Relaxed structures: Pna21 ZnGeN2(010) on Fm-3m Ba2MgWO6(111)

2 cells of ZnGeN2(010) on 2 of Ba2MgWO6(111), with [100] along [1-10]; the film is strained by +5.0% and −4.6% in the plane and −0.2% along its normal. The learned potential PET-MAD placed the film on the substrate, for up to three pairs of terminations. DFT then relaxed up to 6 Å on each side of the interface, with the rest of the substrate held and the rest of the film rigid, and the same atoms of each slab alone.

The interface (16 Ba, 24 Ge, 8 Mg, 48 N, 48 O, 8 W and 24 Zn atoms), relaxed in r2SCAN+rVV10:
176
Lattice="-2.8552 4.9454 0 -8.5656 -4.9454 0 0 0 50.4" pbc="T T F"
Mg -2.86 -1.651 6.687
O -2.859 0.101 7.25
Ba -11.287 0.075 7.333
O -7.217 2.425 7.307
O -4.197 2.421 7.255
O -1.51 2.428 7.407
O -7.057 -2.514 7.466
Ba -5.851 -0.082 7.454
O -8.562 0.088 7.467
W -2.816 1.67 8.419
W -5.747 -3.318 8.469
O -4.236 0.848 9.532
O -1.504 0.822 9.549
O -5.668 -1.701 9.614
Ba -8.557 -1.644 9.612
O -9.939 0.855 9.631
O -7.161 0.884 9.614
O -2.892 3.225 9.554
Ba -5.729 3.285 9.77
Mg -8.564 -4.945 10.821
Mg -5.711 0 10.808
Ba -5.71 -3.297 11.994
O -8.566 -3.224 12.045
O -9.93 -0.86 12.045
O -7.201 -0.86 12.045
O -4.22 -0.86 12.045
O -1.49 -0.861 12.045
Ba -2.855 1.649 11.994
O -5.71 1.721 12.045
W -8.566 -1.648 13.16
W -2.855 -1.648 13.16
O -9.93 -2.436 14.274
O -7.201 -2.436 14.274
O -4.22 -2.436 14.274
O -8.566 -0.072 14.274
O -2.855 -0.072 14.274
Ba -5.71 0 14.325
Ba 0 0 14.325
O -4.346 2.509 14.274
Mg -5.71 -3.297 15.491
Mg -2.855 1.649 15.491
O -7.201 -4.157 16.708
Ba -8.566 -1.648 16.657
O -5.71 -1.576 16.708
Ba -2.855 -1.648 16.657
O -7.075 0.788 16.708
O -4.346 0.788 16.708
O -1.365 0.788 16.708
O -2.855 3.369 16.708
W -5.71 0 17.822
W 0 0 17.822
O -8.566 -3.369 18.937
O -10.056 -0.788 18.937
O -7.075 -0.788 18.937
O -4.346 -0.788 18.937
O -1.365 -0.788 18.937
O -5.71 1.576 18.937
Ba -5.71 -3.297 18.988
Ba -2.855 1.649 18.988
Mg -8.571 -1.686 20.19
Mg -2.866 -1.632 20.161
O -4.194 2.377 21.231
Ba -5.729 -0.019 21.265
Ba -0.03 0.002 21.332
O -8.575 0.128 21.278
O -7.072 -2.411 21.526
O -4.415 -2.377 21.455
O -2.756 0.033 21.454
O -1.419 2.324 21.469
W -8.596 1.508 22.512
W -2.964 1.705 22.52
O -4.432 0.93 23.407
O -2.975 3.302 23.352
Ba -2.877 -1.608 23.502
O -9.879 0.736 23.527
O -7.151 0.842 23.469
Ba -8.716 -1.763 23.758
O -1.855 0.981 24.086
O -5.894 -1.755 24.177
Mg -5.622 0.144 24.74
N -3.793 -0.361 25.835
N -7.918 -2.957 25.931
Ge -6.239 -2.394 25.914
Ge -2.15 0.44 25.863
Zn -10.634 0.11 26.104
N -7.625 1.447 26.106
N -3.712 4.056 26.05
Zn -6.314 2.81 26.5
N -6.31 -0.988 27.302
N -2.15 1.627 27.323
Zn -8.894 -2.486 27.543
Ge -7.678 0.295 27.528
Ge -3.488 2.934 27.489
N -9.351 -0.49 27.605
Zn -4.61 0.037 27.62
N -5.057 2 27.737
Zn -6.222 -2.148 29.071
Zn -1.963 0.384 29.062
N -7.571 1.362 29.08
N -3.312 3.922 29.059
N -7.921 -3.209 29.244
Ge -10.297 -0.086 29.162
N -3.639 -0.747 29.271
Ge -6.028 2.364 29.263
N -9.358 -0.762 30.639
Ge -8.87 -2.579 30.722
Ge -4.594 -0.101 30.744
N -5.045 1.719 30.693
N -6.159 -1.065 30.831
Zn -7.679 0.316 30.788
N -1.876 1.408 30.831
Zn -3.366 2.828 30.757
N -7.907 -2.983 32.248
N -3.624 -0.511 32.248
Zn -10.303 -0.048 32.317
Zn -6.02 2.425 32.317
Ge -6.29 -2.104 32.356
Ge -2.007 0.368 32.356
N -7.807 1.513 32.442
N -3.524 3.985 32.442
N -6.38 -0.96 33.842
N -2.097 1.513 33.842
Ge -7.716 0.369 33.928
Ge -3.434 2.842 33.928
Zn -8.875 -2.521 33.965
N -9.334 -0.51 34.034
Zn -4.592 -0.048 33.965
N -5.051 1.963 34.034
Zn -6.245 -2.137 35.522
Zn -1.962 0.335 35.522
N -7.586 1.408 35.453
N -3.303 3.881 35.453
N -7.926 -3.229 35.645
N -3.643 -0.756 35.645
Ge -10.3 -0.104 35.559
Ge -6.017 2.368 35.559
N -9.354 -0.757 37.044
N -5.071 1.715 37.044
Ge -8.872 -2.578 37.131
Ge -4.59 -0.105 37.131
N -6.159 -1.065 37.239
Zn -7.673 0.334 37.169
N -1.876 1.408 37.239
Zn -3.39 2.807 37.169
N -7.907 -2.983 38.656
N -3.624 -0.511 38.656
Zn -10.303 -0.048 38.725
Zn -6.02 2.425 38.725
Ge -6.29 -2.104 38.764
Ge -2.007 0.368 38.764
N -7.807 1.513 38.85
N -3.524 3.985 38.85
Zn -8.889 -2.509 40.329
N -6.382 -0.973 40.26
Zn -4.606 -0.037 40.329
Ge -7.721 0.361 40.318
N -2.1 1.5 40.26
Ge -3.438 2.834 40.318
N -9.344 -0.507 40.434
N -5.061 1.966 40.434
N -7.583 1.383 41.867
N -3.3 3.855 41.867
Zn -6.218 -2.186 42.007
Ge -10.307 -0.119 41.98
Zn -1.935 0.287 42.007
Ge -6.024 2.353 41.98
N -7.889 -3.242 42.07
N -3.606 -0.769 42.07
Ge -9.103 -2.557 43.27
Ge -4.821 -0.084 43.27
N -9.332 -0.766 43.418
Zn -7.611 0.048 43.37
N -5.05 1.706 43.418
Zn -3.329 2.521 43.37
N -6.136 -1.132 43.707
N -1.853 1.34 43.707

The strained slab of Pna21 ZnGeN2(010) alone (24 Ge, 48 N and 24 Zn atoms), relaxed in r2SCAN+rVV10:
96
Lattice="-2.8552 4.9454 0 -8.5656 -4.9454 0 0 0 32" pbc="T T F"
N -7.968 -2.947 7.046
N -3.685 -0.475 7.046
N -7.816 1.528 7.334
N -3.533 4.001 7.334
Zn -10.513 0.126 7.357
Zn -6.23 2.598 7.357
Ge -6.399 -2.317 7.461
Ge -2.116 0.155 7.461
Zn -8.916 -2.482 8.731
N -6.385 -0.932 8.687
Zn -4.633 -0.009 8.731
N -2.103 1.54 8.687
Ge -7.739 0.363 8.765
Ge -3.457 2.836 8.765
N -9.357 -0.506 8.887
N -5.074 1.967 8.887
N -7.598 1.391 10.319
N -3.315 3.864 10.319
Zn -6.246 -2.157 10.402
Ge -10.317 -0.11 10.426
Zn -1.963 0.315 10.402
Ge -6.034 2.363 10.426
N -7.942 -3.231 10.484
N -3.659 -0.758 10.484
N -9.361 -0.764 11.899
N -5.078 1.709 11.899
Ge -8.88 -2.582 11.968
Ge -4.597 -0.109 11.968
Zn -7.68 0.327 12.023
Zn -3.397 2.8 12.023
N -6.171 -1.067 12.083
N -1.888 1.406 12.083
N -7.918 -2.985 13.499
N -3.636 -0.512 13.499
Ge -6.301 -2.106 13.608
Zn -10.314 -0.049 13.569
Ge -2.018 0.367 13.608
Zn -6.031 2.423 13.569
N -7.819 1.511 13.694
N -3.536 3.983 13.694
N -6.391 -0.962 15.094
N -2.108 1.511 15.094
Zn -8.887 -2.522 15.216
Zn -4.604 -0.05 15.216
Ge -7.728 0.367 15.18
Ge -3.445 2.84 15.18
N -9.345 -0.512 15.286
N -5.063 1.961 15.286
N -7.598 1.407 16.705
N -3.315 3.879 16.705
Zn -6.256 -2.139 16.774
Ge -10.311 -0.106 16.811
Zn -1.973 0.334 16.774
Ge -6.029 2.367 16.811
N -7.938 -3.231 16.897
N -3.655 -0.758 16.897
N -9.365 -0.759 18.296
N -5.083 1.714 18.296
Ge -8.884 -2.579 18.382
Ge -4.601 -0.107 18.382
Zn -7.685 0.332 18.421
Zn -3.402 2.805 18.421
N -6.171 -1.067 18.491
N -1.888 1.406 18.491
N -7.918 -2.985 19.907
N -3.636 -0.512 19.907
Ge -6.301 -2.106 20.016
Zn -10.314 -0.049 19.977
Ge -2.018 0.367 20.016
Zn -6.031 2.423 19.977
N -7.819 1.511 20.102
N -3.536 3.983 20.102
N -6.394 -0.975 21.512
N -2.111 1.498 21.512
Zn -8.9 -2.511 21.581
Zn -4.618 -0.039 21.581
Ge -7.732 0.359 21.57
Ge -3.449 2.832 21.57
N -9.356 -0.509 21.685
N -5.073 1.964 21.685
N -7.595 1.381 23.119
N -3.312 3.854 23.119
Ge -10.318 -0.121 23.232
Ge -6.036 2.352 23.232
N -7.901 -3.244 23.321
Zn -6.229 -2.188 23.259
N -3.618 -0.771 23.321
Zn -1.946 0.285 23.259
Ge -9.115 -2.559 24.521
Ge -4.832 -0.086 24.521
Zn -7.623 0.046 24.622
Zn -3.34 2.519 24.622
N -9.344 -0.768 24.67
N -5.061 1.704 24.67
N -6.148 -1.134 24.959
N -1.865 1.339 24.959

The interface (16 Ba, 24 Ge, 8 Mg, 48 N, 48 O, 8 W and 24 Zn atoms), relaxed in r2SCAN+rVV10:
176
Lattice="-2.8552 4.9454 0 -8.5656 -4.9454 0 0 0 50.4" pbc="T T F"
Mg -2.86 -1.651 6.666
O -2.859 0.101 7.229
O -4.197 2.421 7.234
Ba -11.287 0.075 7.312
O -7.217 2.425 7.286
O -7.057 -2.514 7.445
Ba -5.851 -0.082 7.433
O -8.562 0.088 7.446
O -1.51 2.428 7.386
W -5.747 -3.318 8.448
W -2.816 1.67 8.398
O -4.236 0.848 9.511
O -1.504 0.822 9.528
O -2.892 3.225 9.533
O -5.668 -1.701 9.593
Ba -8.557 -1.644 9.591
O -9.939 0.855 9.61
O -7.161 0.884 9.593
Ba -5.729 3.285 9.749
Mg -8.564 -4.945 10.8
Mg -5.711 0 10.787
Ba -5.71 -3.297 11.973
O -8.566 -3.224 12.024
O -9.93 -0.86 12.024
O -7.201 -0.86 12.024
O -4.22 -0.86 12.024
O -1.49 -0.861 12.024
Ba -2.855 1.649 11.973
O -5.71 1.721 12.024
W -8.566 -1.648 13.139
W -2.855 -1.648 13.139
O -9.93 -2.436 14.253
O -7.201 -2.436 14.253
O -4.22 -2.436 14.253
O -8.566 -0.072 14.253
O -2.855 -0.072 14.253
Ba -5.71 0 14.304
Ba 0 0 14.304
O -4.346 2.509 14.253
Mg -5.71 -3.297 15.47
Mg -2.855 1.649 15.47
Ba -8.566 -1.648 16.636
Ba -2.855 -1.648 16.636
O -7.201 -4.157 16.687
O -5.71 -1.576 16.687
O -7.075 0.788 16.687
O -4.346 0.788 16.687
O -1.365 0.788 16.687
O -2.855 3.369 16.687
W -5.71 0 17.801
W 0 0 17.801
O -8.566 -3.369 18.916
O -10.056 -0.788 18.916
O -7.075 -0.788 18.916
O -4.346 -0.788 18.916
O -1.365 -0.788 18.916
O -5.71 1.576 18.916
Ba -5.71 -3.297 18.967
Ba -2.855 1.649 18.967
Mg -8.615 -1.639 20.168
Mg -5.696 3.29 20.154
O -7.075 -2.605 21.196
Ba -5.691 0.042 21.243
O -2.902 0.126 21.258
Ba -2.894 4.892 21.32
O -7.133 2.321 21.413
O -8.441 0.011 21.518
O -4.21 2.509 21.453
O -1.542 2.572 21.474
W -5.874 -3.238 22.411
W -2.828 1.538 22.56
O -5.788 -1.636 23.323
O -1.434 0.731 23.317
O -7.077 -3.985 23.533
O -4.208 0.672 23.525
Ba -5.668 3.19 23.528
Ba -8.735 -1.581 23.822
O -2.839 2.963 24.051
O -7.148 0.837 24.226
Mg -5.528 -0.238 24.702
N -1.071 0.117 25.925
Ge -7.758 1.25 25.931
Ge -3.34 3.353 25.862
N -5.084 -1.875 25.962
N -4.845 2.314 26.043
N -9.139 0.049 26.096
Zn -7.98 -3.911 26.163
Zn -3.311 -1.181 26.472
N -6.651 0.578 27.347
N -2.258 2.93 27.341
Zn -6.192 -1.424 27.543
Zn -1.847 0.967 27.533
N -7.924 -2.421 27.62
Ge -9.25 -1.063 27.552
Ge -5.015 1.395 27.611
N -3.657 0.149 27.85
N -9.375 0.047 29.074
N -5.096 2.566 29.087
Zn -3.27 3.442 29.121
Ge -7.846 -3.554 29.151
Zn -7.591 0.981 29.157
N -5.202 -1.952 29.277
Ge -3.59 -1.071 29.256
N -0.885 0.502 29.277
N -7.73 -2.51 30.672
Zn -9.238 -1.11 30.748
N -3.439 -0.018 30.744
Ge -6.165 -1.554 30.797
Ge -1.856 0.926 30.791
Zn -4.947 1.368 30.756
N -6.632 0.268 30.867
N -2.349 2.741 30.867
N -5.204 -2.205 32.266
N -0.922 0.267 32.266
Zn -7.806 -3.587 32.391
Zn -3.524 -1.114 32.391
Ge -7.578 0.919 32.352
Ge -3.295 3.392 32.352
N -9.148 -0.041 32.461
N -4.865 2.432 32.461
Zn -6.153 -1.496 33.947
N -6.613 0.514 33.877
Zn -1.87 0.977 33.947
N -2.33 2.987 33.877
Ge -9.278 -1.08 33.986
Ge -4.995 1.393 33.986
N -7.94 -2.408 34.072
N -3.658 0.064 34.072
N -9.368 0.064 35.471
N -5.085 2.537 35.471
Ge -7.85 -3.552 35.558
Ge -3.567 -1.079 35.558
Zn -7.581 0.977 35.594
Zn -3.298 3.449 35.594
N -5.185 -1.958 35.663
N -0.902 0.515 35.663
N -7.719 -2.512 37.082
N -3.437 -0.04 37.082
Ge -6.151 -1.553 37.189
Zn -9.233 -1.113 37.152
Ge -1.868 0.92 37.189
Zn -4.95 1.36 37.152
N -6.632 0.268 37.275
N -2.349 2.741 37.275
N -5.204 -2.205 38.674
N -0.922 0.267 38.674
Zn -7.806 -3.587 38.799
Zn -3.524 -1.114 38.799
Ge -7.578 0.919 38.76
Ge -3.295 3.392 38.76
N -9.148 -0.041 38.869
N -4.865 2.432 38.869
Zn -6.162 -1.488 40.305
N -6.625 0.517 40.295
Zn -1.879 0.985 40.305
N -2.343 2.99 40.295
Ge -9.29 -1.078 40.385
Ge -5.008 1.394 40.385
N -7.947 -2.407 40.472
N -3.664 0.066 40.472
N -9.376 0.073 41.875
N -5.093 2.546 41.875
Ge -7.842 -3.547 41.977
Ge -3.559 -1.074 41.977
N -5.166 -1.968 42.08
N -0.883 0.505 42.08
Zn -7.612 1.003 42.069
Zn -3.33 3.475 42.069
Ge -6.376 -1.33 43.285
Ge -2.093 1.143 43.285
Zn -9.284 -1.245 43.422
Zn -5.001 1.228 43.422
N -7.72 -2.474 43.464
N -3.437 -0.001 43.464
N -6.66 0.341 43.723
N -2.378 2.814 43.723

The strained slab of Pna21 ZnGeN2(010) alone (24 Ge, 48 N and 24 Zn atoms), relaxed in r2SCAN+rVV10:
96
Lattice="-2.8552 4.9454 0 -8.5656 -4.9454 0 0 0 32" pbc="T T F"
N -5.248 -2.122 7.05
N -0.965 0.351 7.05
Zn -7.866 -3.705 7.348
Zn -3.583 -1.232 7.348
N -9.155 0.008 7.319
N -4.873 2.481 7.319
Ge -7.803 1.147 7.473
Ge -3.52 3.62 7.473
Zn -6.186 -1.463 8.7
N -6.599 0.512 8.701
Zn -1.903 1.01 8.7
N -2.316 2.985 8.701
Ge -9.273 -1.068 8.799
Ge -4.99 1.405 8.799
N -7.949 -2.39 8.899
N -3.666 0.082 8.899
N -9.38 0.072 10.309
N -5.097 2.545 10.309
Ge -7.865 -3.545 10.387
Ge -3.582 -1.073 10.386
N -5.199 -1.952 10.478
N -0.916 0.52 10.478
Zn -7.591 0.987 10.457
Zn -3.309 3.46 10.457
N -7.729 -2.506 11.911
N -3.447 -0.033 11.911
Ge -6.155 -1.554 12.007
Zn -9.235 -1.108 11.974
Ge -1.872 0.919 12.007
Zn -4.952 1.365 11.974
N -6.634 0.269 12.095
N -2.351 2.742 12.095
N -5.206 -2.205 13.493
N -0.924 0.268 13.493
Zn -7.808 -3.586 13.618
Zn -3.526 -1.113 13.618
Ge -7.58 0.92 13.58
Ge -3.297 3.393 13.58
N -9.15 -0.04 13.689
N -4.867 2.433 13.689
N -6.615 0.515 15.105
N -2.332 2.987 15.105
Zn -6.155 -1.495 15.174
Ge -9.28 -1.079 15.213
Zn -1.872 0.978 15.174
Ge -4.997 1.394 15.213
N -7.942 -2.407 15.299
N -3.66 0.065 15.299
N -9.37 0.065 16.699
N -5.087 2.538 16.699
Ge -7.852 -3.551 16.785
Ge -3.569 -1.078 16.785
Zn -7.583 0.977 16.822
Zn -3.3 3.45 16.822
N -5.186 -1.957 16.891
N -0.904 0.515 16.891
N -7.721 -2.512 18.31
N -3.438 -0.039 18.31
Ge -6.152 -1.552 18.416
Zn -9.235 -1.112 18.379
Ge -1.869 0.921 18.416
Zn -4.952 1.361 18.379
N -6.634 0.269 18.503
N -2.351 2.742 18.503
N -5.206 -2.205 19.901
N -0.924 0.268 19.901
Zn -7.808 -3.586 20.026
Zn -3.526 -1.113 20.026
Ge -7.58 0.92 19.988
Ge -3.297 3.393 19.988
N -9.15 -0.04 20.097
N -4.867 2.433 20.097
Zn -6.164 -1.487 21.532
N -6.627 0.518 21.522
Zn -1.881 0.985 21.532
N -2.344 2.991 21.522
Ge -9.292 -1.077 21.612
Ge -5.01 1.395 21.612
N -7.949 -2.406 21.699
N -3.666 0.067 21.699
N -9.378 0.074 23.102
N -5.095 2.547 23.102
Ge -7.844 -3.546 23.205
Ge -3.561 -1.073 23.205
N -5.168 -1.967 23.308
N -0.885 0.506 23.308
Zn -7.614 1.003 23.296
Zn -3.331 3.476 23.296
Ge -6.377 -1.329 24.513
Ge -2.095 1.144 24.513
Zn -9.286 -1.244 24.649
Zn -5.003 1.228 24.649
N -7.722 -2.473 24.691
N -3.439 -0.001 24.691
N -6.662 0.342 24.95
N -2.38 2.815 24.95
